Relaxed structures from a DFT study of interstitial C near the interface of SiO2 on 4H-SiC(11-20)

They can include metastable forms and reference structures, such as a clean host or a free molecule. Learned potentials proposed many of the starting structures, and made any amorphous part.

A periodic cell (C81H4O57Si106, charge -2), relaxed in r2SCAN:
248
Lattice="10.6618 0 0 0 10.0772 0 0.455 0.5969 26.1351" pbc="T T T"
C 8.108 2.126 0.53
Si 2.814 0.166 0.624
C 2.839 2.088 0.576
C 6.426 9.533 0.626
Si 8.128 0.224 0.722
Si 4.578 5.203 0.732
C 4.558 7.089 0.669
C 10.059 7.234 0.736
Si 6.348 7.637 0.666
Si 1.029 2.639 0.752
Si 6.337 2.734 0.774
C 0.939 4.538 0.778
C 6.342 4.607 0.823
Si 9.928 5.364 0.789
C 1.097 9.522 0.757
Si 1.183 7.678 0.888
Si 9.029 2.734 2.136
Si 0.136 0.176 2.223
Si 5.458 0.15 2.172
Si 3.703 2.673 2.184
C 3.691 4.556 2.248
C 7.278 7.114 2.224
Si 9.055 7.778 2.235
C 3.683 9.621 2.2
C 9.023 9.664 2.237
C 5.468 2.041 2.261
C 0.129 2.06 2.252
C 9.037 4.625 2.273
Si 1.917 5.164 2.291
Si 7.257 5.23 2.314
Si 3.728 7.719 2.257
C 1.988 7.036 2.375
Si 2.808 0.167 3.75
C 2.8 2.058 3.738
C 8.141 2.087 3.72
C 6.365 9.615 3.733
Si 8.135 0.193 3.767
Si 1.019 2.678 3.789
Si 6.358 2.682 3.786
C 1.024 4.559 3.822
C 6.358 4.572 3.818
Si 4.585 5.197 3.791
Si 9.917 5.213 3.814
C 4.617 7.098 3.784
C 9.921 7.113 3.786
Si 1.041 7.718 3.83
Si 6.386 7.732 3.77
C 1.036 9.608 3.763
Si 0.14 0.157 5.311
Si 5.472 0.161 5.292
C 0.134 2.05 5.319
C 5.469 2.054 5.316
Si 3.691 2.675 5.293
Si 9.022 2.687 5.295
C 3.696 4.566 5.325
C 9.025 4.574 5.339
Si 1.919 5.196 5.348
Si 7.249 5.2 5.346
C 7.258 7.097 5.318
Si 3.705 7.717 5.32
Si 9.031 7.727 5.323
C 3.695 9.606 5.296
C 9.021 9.617 5.304
C 1.927 7.09 5.353
Si 8.133 0.16 6.844
C 2.801 2.048 6.831
C 8.131 2.054 6.834
C 1.026 9.602 6.849
C 6.357 9.603 6.836
Si 2.804 10.229 6.843
Si 1.022 2.673 6.862
Si 6.355 2.674 6.858
C 1.029 4.561 6.878
C 6.36 4.563 6.877
Si 4.583 5.194 6.867
Si 9.916 5.195 6.876
C 4.589 7.087 6.852
C 9.918 7.092 6.861
Si 1.034 7.714 6.876
Si 6.364 7.715 6.855
C 5.463 2.045 8.393
C 10.792 2.045 8.396
Si 3.684 2.666 8.381
Si 9.018 2.671 8.385
C 3.694 4.555 8.401
C 9.027 4.56 8.411
Si 1.918 5.186 8.419
Si 7.25 5.191 8.416
C 1.921 7.082 8.408
C 7.252 7.085 8.391
Si 3.698 7.706 8.389
Si 9.028 7.71 8.4
C 3.689 9.594 8.382
C 9.018 9.598 8.382
Si 5.464 10.226 8.384
Si 10.795 10.229 8.39
C 2.79 2.033 9.903
C 8.123 2.042 9.915
Si 1.015 2.663 9.946
Si 6.347 2.664 9.945
Si 4.585 5.177 9.946
C 4.591 7.072 9.915
C 9.922 7.079 9.93
Si 1.034 7.701 9.947
Si 6.367 7.705 9.93
C 1.016 9.592 9.925
C 6.347 9.595 9.923
Si 2.793 10.217 9.923
Si 8.125 10.223 9.921
C 1.03 4.551 9.959
C 6.363 4.553 9.952
Si 9.915 5.186 9.958
Si 3.673 2.65 11.439
C 5.446 2.04 11.482
C 10.774 2.047 11.489
Si 9.001 2.664 11.463
C 3.694 4.533 11.481
C 9.032 4.551 11.499
Si 1.923 5.177 11.51
Si 7.255 5.178 11.496
C 1.93 7.066 11.473
C 7.274 7.076 11.459
Si 3.703 7.681 11.451
Si 9.049 7.702 11.472
C 3.678 9.571 11.461
C 9.004 9.592 11.453
Si 5.44 10.224 11.464
Si 10.781 10.223 11.466
C 2.74 1.998 12.908
C 4.64 7.006 12.927
C 8.079 2.028 12.97
Si 1.019 2.683 13.041
Si 6.333 2.663 13.046
Si 4.586 5.129 13.039
C 9.948 7.067 13.008
Si 1.071 7.691 13.03
Si 6.38 7.706 12.98
C 1.004 9.56 12.981
C 6.297 9.6 12.993
Si 2.759 10.194 12.998
Si 8.076 10.208 12.986
C 6.375 4.545 13.053
C 1.071 4.582 13.083
Si 9.938 5.182 13.053
Si 3.557 2.56 14.445
Si 8.989 2.678 14.436
Si 3.845 7.643 14.437
C 8.979 9.515 14.44
C 10.727 1.961 14.488
C 7.262 7.126 14.524
Si 9.021 7.677 14.524
C 3.705 9.486 14.499
Si 10.686 10.167 14.452
C 5.348 2.013 14.567
C 3.701 4.461 14.614
C 9.031 4.567 14.619
Si 7.284 5.263 14.558
C 2.059 7.157 14.575
Si 5.438 10.196 14.587
Si 1.949 5.271 14.668
H 8.515 9.9 15.353
H 2.863 2.028 15.63
O 8.453 2.052 15.837
O 9.758 6.965 15.823
O 4.768 7.243 15.761
O 3.058 9.431 15.835
O 0.559 9.456 15.816
O 6.195 9.45 15.835
O 0.365 2.245 15.894
O 5.464 2.663 15.884
O 0.917 4.984 15.901
O 6.399 4.989 15.9
Si 4.962 4.249 16.017
Si 6.307 7.808 15.999
Si 1.754 8.383 15.994
Si 9.989 5.354 16.103
Si 9.696 2.298 16.937
O 4.307 4.601 17.43
O 6.977 7.52 17.444
O 1.594 7.631 17.402
O 9.542 5.048 17.643
C 9.583 3.673 18.007
O 9.61 1.261 18.157
Si 7.17 8.198 18.931
Si 4.516 4.368 19.012
Si 1.633 7.912 19.005
O 8.544 9.021 19.032
O 5.8 9.057 19.108
O 3.221 8.157 19.241
O 0.578 9.081 19.335
O 4.005 2.901 19.358
O 6.068 4.48 19.391
Si 9.377 2.429 19.499
O 3.759 0.449 19.681
O 3.656 5.439 19.832
O 1.329 6.619 19.949
Si 4.38 9.078 19.862
O 7.771 2.542 19.968
Si 9.794 9.562 19.966
O 7.187 7.138 20.142
Si 3.287 1.826 20.291
O 1.704 2.052 20.254
O 9.71 0.996 20.465
Si 6.92 3.734 20.566
O 10.151 3.376 20.686
Si 2.416 5.773 20.813
Si 0.916 3.046 21.268
O 7.756 4.897 21.315
O 1.762 4.441 21.421
O 4.603 8.671 21.415
O 9.716 8.696 21.365
Si 7.222 6.385 21.564
O 5.874 3.239 21.702
O 3.7 1.872 21.854
O 3.052 6.626 22.053
O 5.715 6.406 22.195
Si 4.444 7.388 22.383
Si 5.031 2.275 22.647
O 8.209 7.048 22.663
O 0.984 2.349 22.762
Si 9.012 8.448 22.765
O 5.872 0.96 23.017
O 7.94 9.573 23.202
Si 7.168 0.692 23.934
O 8.075 2.04 23.949
O 4.437 7.912 23.918
O 10.147 8.331 23.941
O 4.603 2.998 24.027
Si 0.864 3.148 24.142
O 10.049 3.808 24.085
O 2.236 4.031 24.346
O 7.595 4.579 24.442
Si 8.649 3.319 24.745
Si 3.657 3.691 25.111
Si 3.977 8.356 25.381
Si 10.316 8.993 25.39
O 6.472 10.513 25.41
Si 7.769 5.808 25.51
O 7.445 7.428 25.469
O 0.992 9.955 25.527
O 3.882 9.995 25.489
O 9.172 10.132 25.545
O 0.778 2.454 25.619
O 4.311 5.125 25.552
H 6.021 2.904 25.745
O 9.376 5.673 25.696
O 2.488 7.746 25.71
H 1.92 5.535 26.045

A periodic cell (C81H4O57Si106, charge -2), relaxed in r2SCAN:
248
Lattice="10.6618 0 0 0 10.0772 0 0.455 0.5969 26.1351" pbc="T T T"
C 8.103 2.133 0.517
Si 2.804 0.177 0.627
C 2.826 2.097 0.583
C 6.418 9.539 0.611
Si 8.121 0.23 0.709
Si 4.571 5.207 0.716
C 4.549 7.096 0.655
C 10.048 7.242 0.719
Si 6.341 7.643 0.654
Si 1.021 2.65 0.765
Si 6.331 2.743 0.765
C 0.933 4.548 0.771
C 6.336 4.615 0.808
Si 9.921 5.37 0.777
C 1.086 9.532 0.752
Si 1.172 7.687 0.88
Si 9.022 2.744 2.133
Si 0.127 0.186 2.219
Si 5.45 0.161 2.159
Si 3.699 2.682 2.184
C 3.685 4.566 2.233
C 7.268 7.122 2.209
Si 3.718 7.726 2.248
Si 9.045 7.786 2.221
C 3.677 9.629 2.192
C 9.015 9.672 2.221
C 0.122 2.069 2.256
C 5.464 2.05 2.25
C 9.028 4.634 2.257
Si 1.91 5.175 2.284
Si 7.25 5.237 2.303
C 1.979 7.046 2.361
Si 2.803 0.175 3.746
C 2.798 2.067 3.734
C 8.138 2.097 3.712
C 6.358 9.625 3.719
Si 8.13 0.203 3.755
Si 1.015 2.689 3.792
Si 6.355 2.691 3.779
C 1.018 4.57 3.81
C 6.351 4.581 3.804
Si 4.579 5.207 3.78
Si 9.91 5.221 3.8
C 4.609 7.107 3.767
C 9.912 7.123 3.768
Si 1.034 7.727 3.819
Si 6.378 7.741 3.759
C 1.029 9.617 3.754
Si 0.136 0.171 5.305
Si 5.468 0.171 5.284
C 0.133 2.062 5.317
C 5.469 2.064 5.308
Si 3.689 2.687 5.292
Si 9.021 2.698 5.291
C 3.69 4.577 5.311
C 9.022 4.585 5.321
Si 1.914 5.205 5.338
Si 7.244 5.211 5.334
C 1.92 7.101 5.337
C 7.251 7.108 5.299
Si 3.699 7.727 5.306
Si 9.023 7.738 5.309
C 3.691 9.616 5.285
C 9.016 9.629 5.289
Si 2.802 0.166 6.837
Si 8.131 0.173 6.837
C 2.801 2.06 6.827
C 8.132 2.066 6.829
C 4.585 7.098 6.833
C 9.912 7.105 6.838
Si 6.36 7.726 6.841
C 1.023 9.614 6.839
C 6.354 9.614 6.823
Si 1.021 2.685 6.863
Si 6.354 2.686 6.856
C 1.026 4.573 6.866
C 6.357 4.575 6.86
Si 4.581 5.202 6.857
Si 9.912 5.207 6.862
Si 1.028 7.725 6.865
C 5.465 2.057 8.388
C 10.794 2.059 8.397
Si 3.686 2.678 8.379
Si 9.018 2.687 8.389
C 3.693 4.567 8.388
C 9.026 4.573 8.387
Si 1.915 5.198 8.411
Si 7.25 5.2 8.402
C 1.92 7.095 8.388
C 7.25 7.097 8.37
Si 3.695 7.717 8.375
Si 9.026 7.723 8.382
C 3.688 9.606 8.368
C 9.017 9.613 8.367
Si 5.465 10.24 8.378
Si 10.794 10.243 8.387
C 2.793 2.046 9.899
C 8.127 2.058 9.918
Si 6.352 2.677 9.945
C 1.031 4.564 9.944
C 6.364 4.566 9.936
Si 4.586 5.19 9.936
Si 9.916 5.196 9.936
C 4.592 7.085 9.89
C 9.923 7.093 9.901
Si 1.033 7.715 9.93
Si 6.367 7.717 9.915
C 1.017 9.608 9.915
C 6.349 9.607 9.909
Si 2.794 10.231 9.918
Si 8.128 10.241 9.915
Si 1.015 2.678 9.957
Si 3.674 2.662 11.443
C 1.933 7.081 11.448
C 7.282 7.089 11.432
Si 3.706 7.694 11.428
Si 9.054 7.72 11.448
C 3.683 9.585 11.447
C 9.008 9.61 11.435
C 5.452 2.054 11.481
C 10.78 2.062 11.502
Si 9.008 2.681 11.482
C 3.696 4.544 11.465
C 9.04 4.566 11.464
Si 1.923 5.187 11.499
Si 7.265 5.189 11.482
Si 5.447 10.239 11.458
Si 10.785 10.242 11.466
C 2.738 2.012 12.909
C 4.658 7.012 12.886
C 8.102 2.051 13.001
C 6.38 4.554 13.033
Si 4.598 5.134 13.02
Si 9.937 5.199 13.028
C 9.954 7.085 12.961
Si 1.069 7.711 13.005
Si 6.393 7.72 12.955
C 1.004 9.586 12.978
C 6.312 9.614 12.979
Si 2.761 10.21 12.989
Si 8.09 10.236 12.98
Si 1.008 2.696 13.081
Si 6.354 2.673 13.054
C 1.074 4.594 13.067
Si 3.565 2.567 14.442
Si 3.859 7.646 14.384
C 8.988 9.529 14.418
Si 8.993 2.726 14.524
Si 7.307 5.271 14.524
C 7.272 7.136 14.495
C 2.083 7.157 14.514
Si 9.038 7.692 14.482
C 3.728 9.49 14.47
Si 10.695 10.189 14.484
C 5.356 2.018 14.569
C 10.733 1.996 14.577
C 3.712 4.47 14.599
C 9.041 4.603 14.55
Si 1.954 5.28 14.645
Si 5.455 10.201 14.574
H 8.522 9.888 15.342
H 2.858 2.042 15.624
O 9.803 6.996 15.748
O 4.765 7.225 15.713
O 0.613 9.404 15.784
O 3.102 9.416 15.812
O 6.194 9.435 15.828
O 8.39 2.185 15.924
O 5.448 2.667 15.89
O 0.955 5.008 15.892
O 6.414 4.994 15.87
Si 1.808 8.35 15.937
O 0.3 2.329 15.983
Si 4.976 4.261 15.995
Si 6.298 7.79 15.956
Si 10.002 5.358 16.114
Si 9.652 1.619 16.983
O 1.734 7.558 17.326
O 4.342 4.595 17.436
O 6.904 7.455 17.428
C 9.929 5.752 18.044
O 9.627 2.775 18.235
O 9.16 5.566 18.914
Si 1.694 7.741 18.924
Si 7.11 8.126 18.898
Si 4.557 4.27 18.992
O 8.541 8.864 18.977
O 5.798 9.076 19.092
O 3.277 8 19.241
O 4.068 2.776 19.291
O 0.61 8.891 19.267
O 6.114 4.375 19.375
O 3.626 10.409 19.644
Si 9.337 2.352 19.747
Si 4.367 9.013 19.834
Si 9.826 9.339 19.847
O 3.724 5.277 19.918
O 1.399 6.484 19.916
O 9.765 0.837 20.094
Si 3.293 1.754 20.239
O 1.718 2.075 20.242
O 7.781 2.505 20.186
O 7.068 7.121 20.159
Si 6.883 3.74 20.65
O 10.162 3.281 20.801
Si 2.476 5.708 20.839
Si 0.982 3.018 21.325
O 9.745 8.707 21.347
O 7.724 4.9 21.377
O 4.615 8.652 21.398
O 1.763 4.423 21.497
Si 7.195 6.396 21.587
O 5.796 3.279 21.746
O 3.711 1.791 21.802
O 3.071 6.606 22.059
O 5.718 6.408 22.27
Si 4.445 7.396 22.396
O 8.222 7.073 22.637
Si 4.993 2.24 22.651
Si 9.028 8.463 22.749
O 1.017 2.295 22.799
O 5.886 0.954 22.989
O 7.969 9.607 23.155
Si 7.175 0.697 23.921
O 8.07 2.053 23.93
O 4.416 7.954 23.911
O 10.159 8.352 23.922
O 4.532 2.924 24.033
O 10.048 3.789 24.057
Si 0.862 3.136 24.163
O 2.22 4.035 24.354
O 7.596 4.586 24.428
Si 8.645 3.326 24.741
Si 3.639 3.683 25.121
Si 3.964 8.377 25.381
Si 10.311 9.005 25.381
O 6.47 10.505 25.385
O 4.316 5.114 25.529
Si 7.767 5.814 25.5
O 7.443 7.435 25.453
O 0.981 9.973 25.52
O 3.872 10.015 25.487
O 9.159 10.139 25.524
O 0.761 2.459 25.638
H 6.017 2.91 25.732
O 9.377 5.673 25.675
O 2.476 7.761 25.699
H 1.915 5.54 26.037

A periodic cell (C81H4O57Si106, charge -1, net moment 1 μB), relaxed in r2SCAN:
248
Lattice="10.6618 0 0 0 10.0772 0 0.455 0.5969 26.1351" pbc="T T T"
C 8.106 2.103 0.517
Si 2.806 0.146 0.605
C 2.832 2.071 0.566
C 6.418 9.51 0.618
Si 8.118 0.203 0.711
Si 1.025 2.628 0.748
Si 4.572 5.182 0.712
C 4.551 7.071 0.658
C 10.049 7.215 0.744
Si 6.343 7.615 0.661
C 1.084 9.508 0.746
Si 6.333 2.717 0.762
C 0.935 4.525 0.765
C 6.338 4.589 0.807
Si 9.92 5.347 0.775
Si 1.173 7.665 0.884
Si 9.023 2.727 2.129
Si 5.448 0.148 2.159
Si 0.127 0.172 2.216
C 0.124 2.056 2.249
Si 3.698 2.666 2.175
C 3.685 4.551 2.234
C 7.269 7.105 2.221
Si 3.718 7.712 2.245
Si 9.046 7.769 2.233
C 3.673 9.616 2.187
C 9.014 9.657 2.227
C 5.463 2.037 2.254
C 9.028 4.619 2.261
Si 1.911 5.161 2.28
Si 7.248 5.221 2.301
C 1.982 7.033 2.369
Si 2.8 0.171 3.742
C 2.794 2.064 3.733
C 8.135 2.093 3.716
C 6.356 9.62 3.722
Si 8.127 0.2 3.756
Si 1.012 2.684 3.787
Si 6.351 2.686 3.78
C 1.016 4.566 3.812
C 6.349 4.577 3.808
Si 4.576 5.203 3.779
Si 9.909 5.217 3.802
C 4.609 7.104 3.773
C 9.914 7.119 3.782
Si 1.035 7.723 3.821
Si 6.378 7.736 3.763
C 1.026 9.614 3.759
Si 0.132 0.178 5.307
Si 5.463 0.177 5.285
C 0.128 2.069 5.322
C 5.463 2.07 5.314
Si 3.683 2.693 5.291
Si 9.016 2.704 5.292
C 3.686 4.583 5.315
C 9.018 4.59 5.328
Si 1.911 5.212 5.338
Si 7.24 5.218 5.335
C 1.92 7.109 5.346
C 7.251 7.115 5.309
Si 3.698 7.733 5.308
Si 9.022 7.744 5.315
C 3.687 9.623 5.289
C 9.012 9.635 5.297
Si 2.797 0.183 6.838
Si 8.126 0.189 6.842
C 2.794 2.078 6.833
C 8.126 2.083 6.838
C 4.582 7.116 6.842
C 9.911 7.122 6.849
Si 6.357 7.743 6.845
C 1.018 9.631 6.848
C 6.349 9.632 6.831
Si 1.015 2.702 6.866
Si 6.347 2.702 6.858
C 1.021 4.59 6.871
C 6.351 4.592 6.866
Si 4.576 5.22 6.858
Si 9.907 5.225 6.865
Si 1.026 7.742 6.87
Si 10.789 0.193 8.395
C 5.458 2.085 8.396
C 10.787 2.087 8.409
Si 3.679 2.706 8.382
Si 9.011 2.713 8.395
C 3.687 4.595 8.394
C 9.019 4.601 8.396
Si 1.911 5.227 8.413
Si 7.242 5.229 8.404
C 1.915 7.124 8.4
C 7.246 7.125 8.38
Si 3.691 7.744 8.381
Si 9.021 7.751 8.386
C 3.682 9.634 8.378
C 9.011 9.641 8.379
Si 5.458 10.267 8.382
C 2.786 2.084 9.911
C 8.119 2.096 9.935
Si 6.343 2.715 9.949
C 6.356 4.603 9.942
Si 4.579 5.228 9.939
Si 9.91 5.236 9.939
C 4.586 7.123 9.903
C 9.917 7.132 9.911
Si 1.027 7.755 9.938
Si 6.361 7.754 9.92
C 1.01 9.648 9.934
C 6.342 9.645 9.92
Si 2.788 10.268 9.925
Si 8.12 10.278 9.922
Si 1.009 2.717 9.965
C 1.025 4.604 9.951
C 7.272 7.137 11.442
Si 3.699 7.741 11.44
Si 9.044 7.768 11.45
C 5.446 2.099 11.492
C 10.771 2.114 11.527
Si 3.666 2.71 11.45
Si 9.001 2.733 11.489
C 3.69 4.592 11.474
C 9.031 4.616 11.472
Si 1.919 5.239 11.499
Si 7.253 5.238 11.483
C 1.925 7.134 11.464
C 3.675 9.633 11.461
C 9 9.661 11.453
Si 5.44 10.284 11.466
Si 10.777 10.292 11.483
C 2.731 2.067 12.925
C 4.643 7.07 12.908
C 8.095 2.111 13.031
C 6.374 4.611 13.038
Si 4.59 5.191 13.028
Si 9.932 5.265 13.021
C 9.943 7.152 12.97
Si 1.062 7.772 13.02
Si 6.381 7.773 12.963
C 0.995 9.652 13.011
C 6.304 9.668 12.993
Si 2.76 10.264 13.002
Si 8.08 10.292 12.991
Si 6.337 2.731 13.059
Si 1.013 2.766 13.093
C 1.069 4.658 13.068
Si 3.844 7.709 14.411
C 8.985 9.623 14.445
Si 3.563 2.626 14.454
Si 8.989 2.808 14.517
Si 7.297 5.342 14.529
C 2.061 7.238 14.542
C 7.268 7.204 14.501
Si 9.023 7.781 14.479
C 3.715 9.551 14.492
Si 10.695 10.267 14.514
C 5.353 2.071 14.578
C 10.723 2.079 14.62
C 3.707 4.528 14.607
C 9.039 4.679 14.553
Si 1.956 5.352 14.644
Si 5.446 10.25 14.595
H 8.491 9.97 15.36
H 2.865 2.1 15.642
O 9.826 7.134 15.743
O 4.755 7.288 15.735
O 3.063 9.493 15.822
O 6.196 9.489 15.847
O 5.465 2.724 15.892
O 0.933 5.079 15.869
O 6.402 5.054 15.864
O 0.576 9.545 15.868
O 8.46 2.324 16.011
Si 4.972 4.315 16.005
Si 6.297 7.837 15.978
Si 1.76 8.442 15.973
O 0.339 2.41 16.053
Si 9.993 5.517 16.068
Si 9.693 2.506 17.087
O 4.341 4.619 17.448
O 6.935 7.454 17.413
O 1.648 7.643 17.359
C 9.399 5.205 17.735
O 9.569 3.82 18.03
O 9.678 1.438 18.303
Si 7.202 7.992 18.928
Si 4.564 4.249 18.998
Si 1.729 7.763 18.965
O 8.629 8.753 19.014
O 3.306 8.041 19.218
O 5.903 8.947 19.166
O 3.947 2.806 19.292
O 6.135 4.245 19.335
O 0.644 8.875 19.429
O 3.882 10.414 19.683
Si 9.327 1.904 19.837
O 1.441 6.427 19.841
O 3.805 5.305 19.935
Si 4.461 8.947 19.872
O 7.791 2.351 20.046
Si 9.829 9.101 20.057
O 7.162 6.983 20.187
Si 3.34 1.695 20.264
O 1.737 1.824 20.263
O 9.619 0.521 20.618
O 10.19 3.027 20.628
Si 6.942 3.602 20.582
Si 2.478 5.628 20.794
Si 0.99 2.862 21.254
O 1.752 4.29 21.324
O 7.773 4.762 21.333
O 9.723 8.243 21.422
O 4.619 8.521 21.426
Si 7.179 6.233 21.611
O 5.88 3.134 21.698
O 3.716 1.796 21.834
O 3.015 6.498 22.067
O 5.662 6.226 22.215
Si 4.419 7.251 22.401
Si 5.035 2.182 22.658
O 0.996 2.252 22.773
O 8.084 6.906 22.785
Si 8.969 8.259 22.837
O 5.892 0.87 23.004
O 7.982 9.502 23.151
Si 7.197 0.61 23.919
O 8.08 1.981 23.928
O 4.414 7.825 23.917
O 4.595 2.923 24.021
O 10.042 3.747 24.041
O 10.117 8.222 23.992
Si 0.862 3.1 24.135
O 2.237 3.982 24.312
O 7.593 4.528 24.438
Si 8.645 3.269 24.732
Si 3.656 3.653 25.096
Si 3.965 8.325 25.37
Si 10.298 8.958 25.406
O 6.475 10.448 25.385
O 4.312 5.088 25.529
Si 7.771 5.778 25.491
O 7.45 7.405 25.47
O 0.966 9.936 25.52
O 3.87 9.966 25.469
O 9.149 10.097 25.529
O 0.767 2.437 25.621
H 6.017 2.864 25.741
O 9.381 5.643 25.671
O 2.473 7.727 25.706
H 1.916 5.52 26.03

A periodic cell (C81H4O57Si106, charge -1, net moment 1 μB), relaxed in r2SCAN:
248
Lattice="10.6618 0 0 0 10.0772 0 0.455 0.5969 26.1351" pbc="T T T"
C 8.106 2.123 0.531
Si 2.812 0.164 0.618
C 2.837 2.087 0.574
C 6.422 9.53 0.63
Si 8.123 0.222 0.72
Si 1.027 2.636 0.75
Si 4.575 5.202 0.729
C 4.556 7.089 0.668
C 10.056 7.23 0.736
Si 6.347 7.634 0.664
Si 6.335 2.733 0.773
C 0.936 4.535 0.778
C 6.338 4.605 0.822
Si 9.925 5.361 0.786
C 1.093 9.52 0.756
Si 1.181 7.676 0.883
Si 9.026 2.732 2.135
Si 0.131 0.174 2.222
Si 5.455 0.152 2.171
Si 3.702 2.671 2.181
C 3.688 4.555 2.248
C 7.276 7.112 2.225
Si 9.053 7.775 2.231
C 3.68 9.621 2.199
C 9.02 9.661 2.236
C 5.466 2.041 2.263
C 0.128 2.058 2.253
C 9.032 4.623 2.273
Si 1.915 5.164 2.288
Si 7.254 5.227 2.311
Si 3.723 7.717 2.252
C 1.986 7.035 2.371
Si 2.806 0.165 3.749
C 2.799 2.058 3.739
C 8.14 2.087 3.723
C 6.362 9.614 3.733
Si 8.134 0.193 3.763
Si 1.017 2.677 3.789
Si 6.356 2.68 3.786
C 1.021 4.559 3.821
C 6.354 4.571 3.819
Si 4.581 5.197 3.788
Si 9.914 5.21 3.811
C 4.616 7.097 3.78
C 9.92 7.112 3.785
Si 1.041 7.716 3.824
Si 6.385 7.73 3.769
C 1.032 9.607 3.764
Si 0.139 0.16 5.309
Si 5.469 0.159 5.291
C 0.133 2.051 5.322
C 5.468 2.053 5.319
Si 3.689 2.676 5.294
Si 9.021 2.686 5.295
C 3.692 4.566 5.325
C 9.024 4.573 5.34
Si 1.917 5.195 5.345
Si 7.247 5.201 5.344
C 7.257 7.097 5.316
Si 3.704 7.716 5.314
Si 9.029 7.726 5.32
C 3.693 9.606 5.295
C 9.018 9.617 5.303
C 1.926 7.091 5.351
Si 8.132 0.16 6.844
C 2.8 2.05 6.835
C 8.131 2.055 6.838
C 4.588 7.088 6.85
C 1.025 9.602 6.849
C 6.355 9.604 6.837
Si 2.803 10.232 6.841
Si 1.022 2.673 6.863
Si 6.353 2.675 6.861
C 1.027 4.562 6.88
C 6.358 4.564 6.876
Si 4.582 5.193 6.866
Si 9.914 5.197 6.876
C 9.918 7.093 6.858
Si 1.033 7.714 6.875
Si 6.363 7.715 6.852
C 5.463 2.047 8.397
C 10.792 2.047 8.4
Si 3.685 2.667 8.382
Si 9.017 2.673 8.39
C 3.693 4.557 8.402
C 9.025 4.562 8.411
Si 1.917 5.188 8.42
Si 7.248 5.191 8.413
C 1.922 7.084 8.407
C 7.252 7.087 8.389
Si 3.698 7.706 8.388
Si 9.028 7.711 8.396
C 3.688 9.595 8.38
C 9.017 9.601 8.381
Si 5.464 10.229 8.384
Si 10.795 10.23 8.39
C 2.791 2.036 9.906
C 8.123 2.045 9.922
Si 1.016 2.665 9.95
Si 6.348 2.666 9.947
Si 4.584 5.182 9.947
C 4.592 7.075 9.913
C 9.922 7.081 9.928
Si 1.034 7.704 9.945
Si 6.367 7.706 9.928
C 1.016 9.595 9.925
C 6.347 9.596 9.922
Si 2.794 10.219 9.924
Si 8.125 10.226 9.921
C 1.03 4.553 9.961
C 6.362 4.555 9.952
Si 9.916 5.187 9.956
Si 3.675 2.653 11.444
Si 3.704 7.684 11.45
C 5.449 2.043 11.485
C 10.776 2.05 11.494
Si 9.004 2.666 11.468
C 3.696 4.535 11.481
C 9.033 4.553 11.5
Si 1.926 5.181 11.509
Si 7.253 5.183 11.496
C 1.931 7.07 11.474
C 7.275 7.08 11.456
Si 9.049 7.705 11.47
C 3.679 9.575 11.461
C 9.005 9.595 11.452
Si 5.442 10.227 11.464
Si 10.784 10.226 11.466
C 2.744 2.001 12.913
C 4.64 7.01 12.927
C 8.084 2.033 12.982
Si 1.026 2.688 13.041
Si 4.587 5.132 13.039
Si 9.939 5.19 13.05
C 9.948 7.073 13.005
Si 1.073 7.694 13.032
Si 6.378 7.71 12.977
C 1.006 9.565 12.982
C 6.298 9.605 12.994
Si 2.762 10.197 12.999
Si 8.076 10.211 12.985
Si 6.334 2.665 13.051
C 6.376 4.548 13.052
C 1.072 4.587 13.085
Si 3.563 2.562 14.45
Si 8.993 2.683 14.447
Si 3.846 7.646 14.44
C 8.981 9.525 14.438
C 10.735 1.971 14.492
C 7.262 7.131 14.518
Si 9.018 7.687 14.516
C 3.707 9.489 14.501
Si 10.69 10.17 14.453
C 5.353 2.015 14.573
C 3.702 4.463 14.615
C 9.031 4.572 14.616
Si 7.282 5.269 14.552
C 2.059 7.162 14.579
Si 5.44 10.197 14.592
Si 1.952 5.277 14.672
H 8.512 9.903 15.352
H 2.874 2.027 15.637
O 9.754 6.978 15.818
O 4.77 7.243 15.761
O 3.059 9.437 15.836
O 6.201 9.45 15.838
O 0.561 9.467 15.82
O 8.483 2.066 15.87
O 0.402 2.259 15.894
O 5.472 2.669 15.885
O 0.913 4.992 15.906
O 6.405 4.993 15.898
Si 4.966 4.255 16.018
Si 6.31 7.806 15.999
Si 1.755 8.39 16.001
Si 9.988 5.372 16.083
Si 9.746 2.311 16.927
O 4.306 4.612 17.425
O 6.993 7.5 17.433
O 1.584 7.641 17.408
O 9.521 5.067 17.631
C 9.571 3.72 18
O 9.71 1.319 18.182
Si 7.177 8.171 18.926
Si 4.507 4.395 19.011
Si 1.619 7.922 19.014
O 8.539 9.021 19.015
O 5.8 9.009 19.098
O 3.193 8.21 19.253
O 0.554 9.079 19.35
O 3.946 2.953 19.375
O 6.063 4.474 19.383
Si 9.373 2.39 19.538
O 3.861 0.488 19.673
O 3.678 5.499 19.818
O 7.767 2.553 19.925
O 1.327 6.618 19.948
Si 4.391 9.082 19.866
Si 9.77 9.527 19.99
O 7.222 7.118 20.142
Si 3.301 1.825 20.296
O 1.706 1.984 20.263
O 9.646 0.96 20.486
Si 6.911 3.729 20.558
O 10.189 3.344 20.653
Si 2.426 5.778 20.805
Si 0.95 3.018 21.261
O 7.756 4.878 21.315
O 1.797 4.414 21.373
O 4.601 8.665 21.417
O 9.691 8.654 21.373
Si 7.222 6.368 21.567
O 5.878 3.209 21.686
O 3.691 1.876 21.864
O 3.044 6.619 22.059
O 5.707 6.392 22.177
Si 4.441 7.38 22.381
Si 5.029 2.268 22.652
O 8.193 7.023 22.686
O 0.986 2.347 22.761
Si 8.994 8.425 22.783
O 5.862 0.949 23.026
O 7.927 9.557 23.209
Si 7.159 0.681 23.939
O 4.443 7.902 23.917
O 10.14 8.32 23.947
O 8.068 2.03 23.951
O 4.609 3.008 24.024
Si 0.86 3.146 24.142
O 10.042 3.799 24.078
O 2.233 4.028 24.343
O 7.589 4.57 24.443
Si 8.643 3.311 24.743
Si 3.655 3.693 25.107
Si 3.975 8.353 25.376
Si 10.311 8.99 25.392
O 6.464 10.507 25.417
Si 7.767 5.804 25.506
O 7.445 7.425 25.47
O 0.986 9.954 25.529
O 3.878 9.991 25.485
O 9.167 10.127 25.546
O 0.774 2.452 25.619
O 4.304 5.127 25.552
H 6.016 2.896 25.748
O 9.374 5.666 25.693
O 2.487 7.743 25.707
H 1.917 5.534 26.045
